Relaxed point defects in GaTi3O12Tl9 (P1)

Each is one defect in a periodic cell, named by the atoms that it adds and removes. Nearby atoms may have rearranged, and its site needn't be the most stable one. Unless it was free, the lattice is the bulk crystal's, which may come from another functional.

Ti in place of one O atom (Ga4O47Ti13Tl36, charge +4), loosely relaxed in r2SCAN:
100
Lattice="0.0466 7.6633 -9.9475 -0.0464 7.6647 9.9486 12.814 0.0003 0.0069" pbc="T T T"
Ga 1.094 7.688 -9.752
O 2.264 7.659 -8.259
Tl 4.735 7.692 -7.41
Tl 10.949 7.676 -7.338
Tl 1.436 5.822 -6.711
O 8.563 7.814 -6.707
Tl 1.573 9.532 -6.673
O 4.153 9.614 -6.161
O 3.937 5.796 -5.923
O 7.17 5.774 -5.333
Ti 7.751 7.617 -5.108
O 7.277 9.568 -4.898
Ga 5.238 9.529 -4.701
Ti 5.16 5.813 -4.637
O 5.777 7.663 -4.588
O 5.744 3.963 -4.505
O 8.892 12.042 -4.089
O 8.901 3.87 -3.872
O 8.923 7.524 -3.756
Tl 11.476 3.933 -3.591
Tl 11.491 7.568 -3.536
Tl 11.874 11.287 -3.467
O 4.355 5.833 -3.006
Tl 2.077 9.597 -2.98
O 4.523 9.739 -3.033
Tl 1.894 5.807 -2.877
Tl 8.487 9.398 -2.162
O 10.796 13.474 -2.175
Tl 8.51 2.021 -2.099
Tl 8.468 5.669 -2.128
O 10.848 9.503 -2.068
O 10.869 2.076 -2.011
O 10.843 5.737 -1.936
Tl 5.459 7.744 -1.872
Tl 5.409 3.837 -1.791
Tl 5.399 11.523 -1.805
O 2.294 3.681 -1.152
O 2.297 7.829 -1.239
O 2.251 11.59 -1.173
Tl 8.347 12.305 -0.651
O 11.985 11.567 -0.586
Ti 11.517 9.63 -0.353
Ti 11.554 13.456 -0.364
Ti 11.517 1.948 -0.294
Ti 11.543 5.768 -0.26
O 11.983 7.709 -0.202
O 11.931 3.846 -0.11
Tl 3.639 1.74 0.004
O 0.699 5.74 0.11
Tl 3.542 5.908 0.083
Tl 3.627 13.567 0.079
Ti 1.103 3.812 0.209
Ga 1.044 7.731 0.163
Tl 3.551 9.504 0.154
Ti 1.082 11.55 0.189
O 0.576 9.699 0.31
O 0.576 1.918 0.363
O 0.521 13.426 0.429
O 10.225 1.831 0.942
O 10.239 9.715 0.886
O 10.314 13.417 0.882
O 10.293 5.802 1.051
Tl 7.784 1.826 1.423
Tl 7.803 5.878 1.37
Tl 7.742 9.704 1.431
O 2.073 3.864 1.743
O 2.14 7.724 1.683
O 2.158 11.538 1.688
Tl 7.569 13.56 1.952
Tl 4.619 3.845 2.391
Tl 4.626 11.525 2.498
Tl 10.806 3.858 2.581
Tl 4.719 7.687 2.557
Tl 10.926 7.762 2.557
Tl 10.832 11.53 2.62
O 8.161 3.851 3.026
O 8.462 7.636 3.133
Tl 1.271 5.863 3.189
O 8.418 11.43 3.155
Tl 1.48 9.571 3.283
O 4.033 9.574 3.858
O 3.636 5.812 3.974
Ti 7.61 3.657 4.679
Ti 7.709 7.914 4.689
O 6.999 9.609 4.837
Ti 7.64 11.557 4.777
O 6.191 6.925 4.921
O 5.8 4.05 5.005
Ti 4.873 5.661 5.221
Ga 5.101 9.842 5.293
O 8.868 7.562 6.119
Tl 11.86 7.99 6.535
Ti 9.236 5.892 6.813
O 4.247 5.76 6.901
Tl 2.127 9.516 6.942
Tl 1.816 5.841 7.048
O 4.595 9.361 6.967
Tl 5.73 7.542 8.074
O 2.239 7.654 8.732
O 11.992 7.68 9.404

Ti in place of one O atom (Ga4O47Ti13Tl36, charge +6), loosely relaxed in r2SCAN:
100
Lattice="0.0466 7.6633 -9.9475 -0.0464 7.6647 9.9486 12.814 0.0003 0.0069" pbc="T T T"
O 2.31 7.63 -8.694
Tl 10.973 7.682 -7.351
Tl 4.895 7.672 -7.314
O 8.492 7.614 -6.806
Tl 1.434 6.009 -6.748
Tl 1.618 9.474 -6.644
O 4.108 9.545 -6.096
O 3.979 5.724 -5.93
O 7.169 5.627 -5.165
Ti 7.73 7.584 -5.172
O 7.189 9.557 -5.137
O 5.764 7.579 -4.653
O 5.64 3.741 -4.562
Ti 5.216 5.725 -4.615
Ga 5.255 9.489 -4.648
O 5.715 11.513 -4.557
O 8.854 3.67 -3.877
O 8.904 11.595 -3.929
O 8.906 7.591 -3.83
Tl 11.32 3.975 -3.645
Tl 11.402 11.431 -3.575
Tl 11.48 7.672 -3.459
Tl 2.136 9.398 -3.084
O 4.498 5.745 -2.955
Tl 1.397 2.521 -2.889
Tl 2.012 5.966 -2.935
O 4.594 9.538 -2.918
Tl 1.586 12.953 -2.931
Tl 8.519 13.488 -2.361
Tl 8.588 1.816 -2.273
Tl 8.481 5.698 -2.209
Tl 8.478 9.573 -2.246
O 10.923 1.983 -2.029
O 10.835 13.448 -2.037
O 10.822 5.72 -1.91
Tl 5.69 7.674 -1.861
O 10.811 9.633 -1.949
Tl 5.631 11.401 -1.776
Tl 5.586 4.028 -1.514
O 2.3 11.231 -1.258
O 2.386 4.1 -1.17
O 2.35 7.733 -1.115
O 0.799 13.419 -0.445
Ti 11.523 13.45 -0.369
O 0.8 1.981 -0.318
Ti 11.551 1.959 -0.331
Ti 11.499 9.615 -0.257
Ti 11.529 5.776 -0.232
O 12.017 7.705 -0.244
O 11.977 11.544 -0.208
O 12 3.856 -0.112
Tl 3.677 9.495 -0.049
Ti 1.103 11.508 0.087
Tl 3.57 1.9 0.213
Ti 1.145 3.904 0.158
Tl 3.612 5.977 0.174
Tl 3.607 13.459 0.204
O 0.671 5.769 0.35
Ga 1.057 7.716 0.25
O 0.619 9.657 0.446
O 10.29 1.933 0.967
O 10.232 9.61 0.998
O 10.298 13.441 0.961
O 10.284 5.801 1.059
Tl 7.837 5.807 1.431
Tl 7.786 9.551 1.394
Tl 7.917 1.935 1.604
O 2.073 11.823 1.605
Tl 7.901 13.314 1.628
O 2.1 3.668 1.685
O 2.095 7.696 1.848
Tl 4.756 3.77 2.481
Tl 10.882 3.852 2.642
Tl 10.993 7.705 2.592
Tl 10.843 11.51 2.611
Tl 4.407 11.391 2.72
Tl 4.418 7.857 2.767
O 8.616 7.721 2.986
O 8.338 3.903 3.123
Tl 1.14 9.607 3.075
Tl 1.314 5.74 3.216
O 8.343 11.298 3.16
O 4 5.728 3.941
Ti 7.94 7.691 4.623
Ti 7.626 3.739 4.751
O 6.907 6.092 4.773
Ti 7.587 11.419 4.77
O 6.946 9.286 4.911
Ti 5.175 5.59 5.238
O 3.76 8.64 5.272
Ga 5.306 9.636 5.692
O 9.194 7.649 5.88
Tl 11.592 7.677 6.398
O 4.516 6.249 6.867
Ti 3.735 7.896 6.989
O 5.051 9.082 7.498
O 2.343 7.816 8.159
Tl 6.395 7.667 9.3
Ga 1.068 7.695 9.74
O 11.982 7.695 9.762

Ti in place of one O atom (Ga4O47Ti13Tl36, charge -2), relaxed in r2SCAN:
100
Lattice="0.0466 7.6633 -9.9475 -0.0464 7.6647 9.9486 12.814 0.0003 0.0069" pbc="T T T"
Ga 1.116 7.67 -9.732
O 2.207 7.65 -8.204
Tl 4.891 7.56 -7.496
Tl 11.046 7.641 -7.209
Tl 1.496 5.774 -6.802
O 8.653 7.748 -6.667
Tl 1.679 9.532 -6.591
O 4.095 9.519 -6.247
O 3.96 5.737 -5.946
O 7.147 5.762 -5.231
Ti 7.694 7.663 -5.136
O 7.17 9.575 -5.144
O 5.706 11.519 -4.874
Ga 5.228 9.598 -4.793
O 5.723 3.872 -4.563
Ti 5.187 5.758 -4.644
O 5.699 7.67 -4.553
O 8.897 11.516 -3.869
O 8.857 3.835 -3.836
O 8.817 7.618 -3.74
Tl 11.345 7.63 -3.46
Tl 11.434 3.829 -3.3
Tl 11.436 11.498 -3.343
O 4.35 9.81 -3.124
Tl 1.902 5.782 -2.964
O 4.373 5.759 -3.004
Tl 1.621 9.415 -2.828
Ti 3.885 11.439 -2.338
Tl 8.354 9.639 -2.236
Tl 8.368 13.358 -2.201
Tl 8.38 1.966 -2.136
Tl 8.376 5.726 -2.128
Tl 5.546 7.731 -1.921
O 10.732 9.507 -1.889
O 10.74 13.487 -1.878
O 10.759 1.863 -1.829
Tl 5.373 3.817 -1.81
O 10.756 5.785 -1.826
O 2.226 3.818 -1.182
O 2.25 7.478 -1.241
Tl 6.317 11.498 -0.51
O 12.102 11.495 -0.49
Ti 11.569 9.616 -0.256
Ti 11.505 1.907 -0.157
O 11.919 3.825 -0.199
Ti 11.504 5.747 -0.155
Ti 11.566 13.367 -0.239
Tl 3.687 13.464 -0.177
O 11.977 7.678 -0.102
Tl 3.66 9.578 -0.101
Ti 1.314 11.494 -0.026
Tl 3.609 1.71 0.071
Tl 3.64 5.94 0.112
O 0.717 9.608 0.086
O 0.711 13.373 0.146
Ti 1.112 3.824 0.226
Ga 1.073 7.649 0.207
O 0.611 1.947 0.342
O 0.609 5.702 0.338
O 10.443 9.724 1.146
O 10.3 1.917 1.181
O 10.31 5.74 1.188
O 10.434 13.255 1.153
Tl 7.84 1.842 1.635
Tl 7.943 9.548 1.612
O 2.2 11.475 1.563
Tl 7.92 13.43 1.626
O 2.191 3.833 1.707
Tl 7.825 5.819 1.661
O 2.136 7.657 1.752
Tl 4.792 3.769 2.39
Tl 4.907 7.875 2.407
Tl 4.627 11.483 2.492
Tl 11.013 7.689 2.735
Tl 10.887 3.827 2.781
Tl 10.902 11.486 2.856
O 8.45 3.802 3.116
O 8.426 11.475 3.148
Tl 1.556 9.526 3.244
Tl 1.544 5.784 3.273
O 8.62 7.639 3.287
O 4.035 5.808 3.807
O 4 9.609 3.854
Ti 7.637 3.833 4.736
O 7.127 5.76 4.706
Ti 7.635 7.675 4.807
O 7.055 9.571 4.754
Ti 7.605 11.499 4.783
Ti 5.157 5.732 5.17
Ga 5.158 9.58 5.297
O 5.649 7.599 5.444
O 8.746 7.701 6.209
Tl 11.284 7.69 6.477
O 4.173 5.428 6.767
Tl 1.964 9.522 6.929
O 4.411 9.573 7.004
Tl 1.538 5.882 7.115
Tl 5.59 7.709 8.045
O 2.192 7.821 8.706
O 11.927 7.641 9.86

Ti in place of one O atom (Ga4O47Ti13Tl36, charge -4), loosely relaxed in r2SCAN:
100
Lattice="0.0466 7.6633 -9.9475 -0.0464 7.6647 9.9486 12.814 0.0003 0.0069" pbc="T T T"
Ga 1.112 7.676 -9.696
O 2.182 7.633 -8.168
Tl 4.893 7.483 -7.588
Tl 11.058 7.599 -7.148
Tl 1.598 5.675 -6.845
O 8.658 7.722 -6.648
Tl 1.733 9.521 -6.582
O 4.141 9.485 -6.345
O 4.009 5.738 -5.953
O 7.176 5.756 -5.142
Ti 7.71 7.658 -5.102
O 7.2 9.573 -5.112
Ga 5.251 9.59 -4.879
Ti 5.203 5.758 -4.622
O 5.71 7.671 -4.557
O 5.745 3.866 -4.477
O 8.858 11.557 -3.822
O 8.848 3.814 -3.745
O 8.859 7.615 -3.737
Tl 11.346 7.584 -3.387
Tl 11.363 11.508 -3.297
Tl 11.341 3.822 -3.184
O 4.36 9.865 -3.24
Tl 1.867 5.696 -3.074
O 4.36 5.77 -3
Tl 1.606 9.4 -2.807
Ti 3.835 11.48 -2.492
Tl 8.3 9.605 -2.168
Tl 8.339 13.47 -2.095
Tl 8.298 1.886 -2.042
Tl 8.301 5.776 -2.041
Tl 5.434 7.837 -1.905
Tl 5.431 3.786 -1.846
O 10.691 9.462 -1.845
O 10.736 13.542 -1.847
O 10.703 1.836 -1.717
O 10.706 5.804 -1.719
O 2.099 7.322 -1.325
O 2.15 3.816 -1.171
Tl 6.349 11.546 -0.663
O 12.035 11.499 -0.472
O 11.89 3.825 -0.159
Ti 11.546 9.606 -0.236
Ti 1.265 11.494 -0.16
Ti 11.548 13.384 -0.211
Ti 11.482 1.908 -0.062
Ti 11.483 5.746 -0.061
O 0.704 9.596 -0.088
Tl 3.752 9.801 -0.078
Tl 3.78 13.248 -0.134
Tl 3.584 1.715 -0.035
Tl 3.618 5.93 -0.029
O 11.95 7.673 0
O 11.954 15.314 0.02
O 0.698 13.381 0.059
Ga 1.071 7.648 0.187
Ti 1.089 3.823 0.276
O 0.57 1.965 0.46
O 0.568 5.688 0.461
O 10.461 9.731 1.204
O 10.425 13.261 1.193
O 10.309 1.924 1.303
O 10.316 5.727 1.304
O 2.197 11.444 1.393
Tl 7.851 1.813 1.671
O 2.232 3.829 1.707
Tl 7.831 5.82 1.697
O 2.139 7.704 1.715
Tl 7.961 9.615 1.656
Tl 7.894 13.407 1.694
Tl 4.83 3.732 2.25
Tl 4.944 7.945 2.254
Tl 5.069 11.49 2.528
Tl 11.028 7.728 2.793
Tl 10.911 3.825 2.876
Tl 10.968 11.501 2.898
O 8.504 3.779 3.148
Tl 1.609 5.819 3.239
Tl 1.674 9.602 3.189
O 8.627 7.677 3.265
O 8.548 11.484 3.261
O 4.109 5.838 3.588
O 4.07 9.611 3.797
O 7.148 5.768 4.646
Ti 7.654 3.842 4.746
Ti 7.644 7.679 4.794
O 7.069 9.572 4.787
Ti 7.639 11.495 4.848
O 5.663 3.857 4.9
Ti 5.153 5.731 5.008
Ga 5.165 9.568 5.285
O 5.648 7.58 5.398
O 8.769 7.702 6.173
O 4.027 5.389 6.48
Tl 11.287 7.745 6.53
Tl 1.924 9.55 6.853
O 4.385 9.547 6.978
Tl 1.492 5.907 7.165
Tl 5.436 7.567 8.008
O 2.075 7.95 8.691

Ti in place of one O atom (Ga4O47Ti13Tl36, charge +3, atomic moments summing to 0.5 μB), loosely relaxed in r2SCAN:
100
Lattice="0.0466 7.6633 -9.9475 -0.0464 7.6647 9.9486 12.814 0.0003 0.0069" pbc="T T T"
Ga 1.08 7.679 -9.765
O 2.255 7.659 -8.278
Tl 4.739 7.701 -7.407
Tl 10.943 7.666 -7.305
Tl 1.456 5.83 -6.716
O 8.566 7.832 -6.701
Tl 1.576 9.532 -6.69
O 4.166 9.627 -6.147
O 3.975 5.798 -5.926
O 7.214 5.774 -5.231
Ti 7.789 7.634 -5.085
O 7.323 9.589 -4.84
Ga 5.271 9.537 -4.695
Ti 5.194 5.823 -4.63
O 5.802 7.677 -4.605
O 5.752 3.958 -4.506
O 8.923 3.824 -3.861
O 8.997 7.52 -3.781
Tl 11.458 3.932 -3.557
Tl 11.485 7.574 -3.524
Tl 11.821 11.271 -3.425
O 4.382 5.844 -3.006
Tl 2.077 9.585 -3.008
O 4.535 9.722 -3.028
Tl 1.902 5.808 -2.898
O 10.759 13.481 -2.167
Tl 8.489 2.003 -2.096
Tl 8.444 5.697 -2.129
O 10.851 2.076 -1.984
Tl 8.452 9.317 -1.985
O 10.839 9.477 -2.032
O 10.831 5.741 -1.908
Tl 5.428 3.837 -1.781
Tl 5.48 7.738 -1.826
Tl 5.413 11.492 -1.823
O 2.251 7.832 -1.255
O 2.265 3.682 -1.172
O 2.232 11.584 -1.18
Tl 8.213 12.413 -0.811
O 11.969 11.564 -0.578
Ti 11.526 13.449 -0.351
Ti 11.501 1.945 -0.269
Ti 11.5 9.632 -0.324
Ti 11.526 5.764 -0.234
O 11.916 3.843 -0.082
O 11.957 7.706 -0.142
Tl 3.638 1.719 -0.018
Tl 3.636 13.575 0.043
O 0.686 5.736 0.112
Tl 3.54 5.912 0.064
Tl 3.552 9.497 0.118
Ti 1.094 3.808 0.204
Ga 1.028 7.73 0.166
Ti 1.073 11.553 0.19
O 0.562 9.703 0.323
O 0.566 1.911 0.36
O 0.504 13.423 0.427
O 10.218 9.726 0.913
O 10.315 13.419 0.914
O 10.217 1.826 0.975
O 10.272 5.79 1.079
Tl 7.786 5.897 1.332
Tl 7.769 1.755 1.396
Tl 7.722 9.749 1.442
O 2.076 3.865 1.733
O 2.131 7.714 1.682
O 2.148 11.543 1.689
Tl 7.526 13.518 1.952
Tl 4.635 3.833 2.378
Tl 4.632 11.532 2.477
Tl 10.759 3.848 2.613
Tl 4.711 7.697 2.551
Tl 10.93 7.765 2.573
Tl 10.834 11.539 2.634
O 8.086 3.79 2.956
O 8.47 7.67 3.076
Tl 1.287 5.854 3.189
O 8.435 11.442 3.172
Tl 1.477 9.575 3.271
O 4.036 9.581 3.858
O 3.653 5.826 3.993
Ti 7.627 3.665 4.643
Ti 7.739 7.924 4.65
O 7 9.604 4.821
Ti 7.656 11.556 4.798
O 6.251 6.885 4.87
O 5.807 4.038 4.995
Ti 4.905 5.663 5.225
Ga 5.113 9.842 5.288
O 8.938 4.503 5.647
O 8.928 7.593 6.048
Tl 11.865 7.993 6.588
Ti 9.221 5.912 6.775
O 4.287 5.766 6.905
Tl 2.149 9.514 6.93
Tl 1.833 5.821 7.02
O 4.631 9.35 6.962
Tl 5.76 7.541 8.159
O 2.197 7.644 8.698
O 11.968 7.676 9.416

Ti in place of one O atom (Ga4O47Ti13Tl36, charge +1, atomic moments summing to 0.7 μB), loosely relaxed in r2SCAN:
100
Lattice="0.0466 7.6633 -9.9475 -0.0464 7.6647 9.9486 12.814 0.0003 0.0069" pbc="T T T"
Ga 1.082 7.65 -9.819
O 2.293 7.616 -8.352
Tl 4.875 7.669 -7.473
Tl 10.964 7.665 -7.222
Tl 1.548 5.805 -6.767
O 8.562 7.873 -6.657
Tl 1.655 9.481 -6.722
O 4.189 9.591 -6.268
O 4.067 5.735 -6.063
O 7.26 5.763 -5.182
Ti 7.752 7.678 -5.056
Ga 5.271 9.595 -4.78
O 7.258 9.634 -4.792
O 5.787 3.841 -4.684
Ti 5.25 5.734 -4.723
O 5.753 7.654 -4.701
O 8.967 7.556 -3.753
O 8.932 3.89 -3.744
Tl 11.259 11.289 -3.575
Tl 11.423 3.934 -3.454
Tl 11.449 7.589 -3.428
O 4.405 5.739 -3.116
O 4.44 9.704 -3.139
Tl 1.915 5.776 -2.954
Tl 1.943 9.586 -3.045
Tl 8.465 1.932 -2.13
Tl 8.407 5.751 -2.079
Tl 8.364 9.438 -2.118
O 10.629 13.461 -2.064
Tl 5.421 7.753 -1.975
Tl 5.331 11.469 -1.954
O 10.829 2.088 -1.908
Tl 5.453 3.748 -1.903
O 10.774 9.429 -1.912
O 10.801 5.748 -1.808
O 2.269 7.755 -1.305
O 2.205 11.594 -1.253
O 2.27 3.691 -1.208
Tl 8.09 12.353 -0.849
O 11.89 11.539 -0.403
Ti 11.495 9.599 -0.251
Ti 11.456 13.434 -0.32
Ti 11.505 1.937 -0.214
Ti 11.54 5.749 -0.154
O 11.976 7.675 -0.052
Tl 3.649 1.689 -0.029
O 11.939 3.83 -0.047
Tl 3.611 5.862 -0.026
Tl 3.619 13.541 0.025
O 0.709 5.713 0.119
Ga 1.064 7.694 0.133
Tl 3.532 9.498 0.068
Ti 1.056 11.546 0.134
Ti 1.12 3.79 0.188
O 0.618 9.669 0.195
O 0.595 1.891 0.333
O 0.507 13.416 0.345
O 10.294 13.461 1.003
O 10.27 1.83 1.089
O 10.286 9.655 1.083
O 10.335 5.754 1.207
Tl 7.882 5.752 1.492
Tl 7.814 9.694 1.483
Tl 7.84 1.903 1.574
O 2.177 7.717 1.641
O 2.142 11.52 1.62
O 2.111 3.843 1.712
Tl 7.69 13.478 1.984
Tl 4.677 3.852 2.373
Tl 4.771 11.462 2.442
Tl 4.785 7.669 2.454
Tl 10.928 3.812 2.735
Tl 10.929 7.735 2.72
Tl 10.913 11.528 2.676
O 8.394 3.815 3.243
Tl 1.372 5.855 3.156
O 8.43 7.57 3.16
O 8.514 11.438 3.229
Tl 1.597 9.565 3.252
O 4.134 9.547 3.762
O 3.727 5.795 3.975
Ti 7.668 3.821 4.85
Ti 7.781 7.69 4.786
O 5.825 7.464 4.909
Ti 7.715 11.501 4.854
O 5.731 4.016 4.96
O 7.247 9.537 4.973
Ti 5.012 5.773 5.192
Ga 5.304 9.544 5.194
O 7.715 5.707 5.362
O 9.172 7.725 6.07
Ti 9.09 5.932 6.726
Tl 11.788 7.941 6.67
O 4.297 5.787 6.833
Tl 1.815 5.791 6.932
O 4.668 9.355 6.912
Tl 2.203 9.492 6.867
Tl 5.746 7.521 8.158
O 2.197 7.635 8.646
O 11.932 7.67 9.463

Ti in place of one O atom (Ga4O47Ti13Tl36, charge +5, atomic moments summing to 0.6 μB), loosely relaxed in r2SCAN:
100
Lattice="0.0466 7.6633 -9.9475 -0.0464 7.6647 9.9486 12.814 0.0003 0.0069" pbc="T T T"
O 2.311 7.629 -8.644
Tl 10.968 7.688 -7.35
Tl 4.888 7.659 -7.319
Tl 1.43 6 -6.751
O 8.487 7.627 -6.842
Tl 1.622 9.484 -6.651
O 4.112 9.538 -6.109
O 3.965 5.739 -5.926
O 7.17 5.643 -5.216
Ti 7.732 7.575 -5.202
O 7.192 9.548 -5.157
Ga 5.253 9.487 -4.659
O 5.658 3.753 -4.624
Ti 5.218 5.716 -4.629
O 5.77 7.58 -4.648
O 5.719 11.536 -4.614
O 8.901 3.736 -3.932
O 8.921 7.587 -3.872
O 8.854 11.598 -3.889
Tl 11.361 3.958 -3.646
Tl 11.364 11.447 -3.583
Tl 11.487 7.667 -3.474
O 4.505 5.726 -2.968
Tl 2.123 9.428 -3.049
Tl 1.467 2.458 -2.902
Tl 2.019 5.936 -2.905
O 4.591 9.561 -2.937
Tl 1.568 12.963 -2.913
Tl 8.573 1.874 -2.273
Tl 8.483 5.7 -2.243
Tl 8.47 9.551 -2.243
O 10.936 1.978 -2.026
O 10.811 9.626 -1.966
O 10.819 13.446 -2.015
O 10.83 5.707 -1.932
Tl 5.659 7.67 -1.869
Tl 5.598 11.427 -1.787
Tl 5.561 4.006 -1.49
O 2.439 4.053 -1.157
O 2.339 11.263 -1.203
O 2.356 7.745 -1.141
O 0.783 13.41 -0.37
Ti 11.524 13.441 -0.353
O 0.807 1.972 -0.285
Ti 11.561 1.956 -0.329
Ti 11.537 5.763 -0.256
O 12.01 7.695 -0.26
Ti 11.497 9.609 -0.273
O 11.973 11.534 -0.212
O 12.013 3.852 -0.119
Tl 3.683 9.487 -0.007
Ti 1.106 11.505 0.12
Tl 3.606 1.869 0.199
Ti 1.167 3.893 0.15
Tl 3.621 6.002 0.23
Ga 1.057 7.712 0.22
Tl 3.667 13.479 0.178
O 0.688 5.765 0.281
O 0.612 9.642 0.411
O 10.295 1.94 0.967
O 10.287 5.789 1.037
O 10.227 9.599 0.982
O 10.311 13.43 0.99
Tl 7.834 5.813 1.43
Tl 7.785 9.542 1.392
Tl 7.904 1.944 1.575
Tl 7.891 13.334 1.573
O 2.08 3.705 1.704
O 2.007 11.745 1.684
O 2.092 7.687 1.819
Tl 4.767 3.76 2.461
Tl 10.877 3.862 2.63
Tl 10.99 7.691 2.573
Tl 10.849 11.492 2.618
Tl 4.436 11.442 2.666
Tl 4.403 7.895 2.859
O 8.616 7.713 2.984
O 8.328 3.971 3.149
Tl 1.133 9.597 3.073
O 8.358 11.305 3.118
Tl 1.316 5.747 3.223
O 3.939 5.705 3.896
Ti 7.942 7.726 4.63
Ti 7.61 11.435 4.734
Ti 7.61 3.718 4.759
O 6.797 6.232 4.808
O 7.014 9.349 4.908
Ti 5.102 5.605 5.219
O 3.885 8.522 5.356
Ga 5.344 9.641 5.704
O 9.185 7.64 5.9
Tl 11.575 7.673 6.41
O 4.409 6.096 6.882
Ti 3.804 7.822 7.149
O 5.12 9.169 7.507
Tl 8.438 5.859 7.608
O 2.307 7.78 8.207
Tl 6.31 7.694 9.247
Ga 1.071 7.686 9.786
O 11.98 7.692 9.769

Ti in place of one O atom (Ga4O47Ti13Tl36, charge -1, atomic moments summing to 0.7 μB), relaxed in r2SCAN:
100
Lattice="0.0466 7.6633 -9.9475 -0.0464 7.6647 9.9486 12.814 0.0003 0.0069" pbc="T T T"
Ga 1.118 7.675 -9.726
O 2.191 7.67 -8.189
Tl 4.89 7.56 -7.535
Tl 11.059 7.642 -7.188
Tl 1.523 5.772 -6.803
O 8.655 7.719 -6.668
Tl 1.695 9.549 -6.584
O 4.115 9.516 -6.276
O 3.99 5.728 -6.012
O 7.159 5.759 -5.21
Ti 7.704 7.659 -5.129
O 7.183 9.57 -5.147
O 5.706 11.516 -4.889
Ga 5.243 9.587 -4.821
Ti 5.189 5.751 -4.681
O 5.719 3.869 -4.6
O 5.703 7.662 -4.572
O 8.836 3.831 -3.778
O 8.892 11.514 -3.85
O 8.822 7.626 -3.726
Tl 11.345 7.616 -3.423
Tl 11.395 3.83 -3.299
Tl 11.422 11.5 -3.341
O 4.362 9.789 -3.154
O 4.345 5.748 -3.058
Tl 1.886 5.76 -2.949
Tl 1.611 9.382 -2.747
Ti 3.875 11.432 -2.41
Tl 8.354 9.621 -2.239
Tl 8.369 13.364 -2.203
Tl 8.355 1.944 -2.121
Tl 8.356 5.741 -2.116
Tl 5.461 7.714 -1.968
Tl 5.354 3.815 -1.856
O 10.723 9.504 -1.877
O 10.731 13.492 -1.865
O 10.729 1.882 -1.804
O 10.732 5.776 -1.802
O 2.247 3.817 -1.201
O 2.277 7.519 -1.236
Tl 6.354 11.491 -0.526
O 12.071 11.497 -0.442
O 11.923 3.827 -0.176
Ti 11.544 9.603 -0.24
Tl 3.668 13.446 -0.155
Ti 11.543 13.385 -0.224
Ti 11.503 1.912 -0.147
Ti 11.504 5.746 -0.145
O 11.979 7.675 -0.096
Tl 3.64 9.596 -0.108
Ti 1.253 11.499 -0.03
Tl 3.592 1.763 0.09
Tl 3.628 5.879 0.132
O 0.701 9.607 0.078
Ti 1.112 3.825 0.204
Ga 1.078 7.648 0.211
O 0.695 13.379 0.154
O 0.631 1.948 0.299
O 0.632 5.706 0.288
O 10.323 1.914 1.211
O 10.335 5.745 1.22
O 10.411 9.696 1.157
O 10.409 13.289 1.166
O 2.242 11.476 1.482
Tl 7.868 1.847 1.644
O 2.193 3.836 1.681
Tl 7.859 5.817 1.664
Tl 7.934 9.545 1.66
Tl 7.923 13.438 1.66
O 2.119 7.647 1.765
Tl 4.842 3.77 2.398
Tl 4.874 7.864 2.364
Tl 4.693 11.476 2.473
Tl 10.908 3.827 2.813
Tl 11.024 7.694 2.757
Tl 10.919 11.486 2.845
O 8.466 3.807 3.132
Tl 1.577 9.539 3.236
O 8.457 11.476 3.188
Tl 1.55 5.77 3.281
O 8.622 7.658 3.295
O 4.045 5.807 3.789
O 4.03 9.618 3.802
Ti 7.646 3.832 4.743
O 7.137 5.76 4.714
Ti 7.644 7.674 4.819
O 7.072 9.57 4.775
Ti 7.619 11.497 4.807
Ti 5.166 5.734 5.151
Ga 5.164 9.583 5.261
O 5.652 7.604 5.422
O 8.746 7.688 6.233
Tl 11.28 7.71 6.517
O 4.192 5.452 6.757
Tl 1.949 9.541 6.932
O 4.382 9.581 6.953
Tl 1.545 5.939 7.176
Tl 5.491 7.709 7.991
O 2.22 7.786 8.715
O 11.931 7.65 9.857
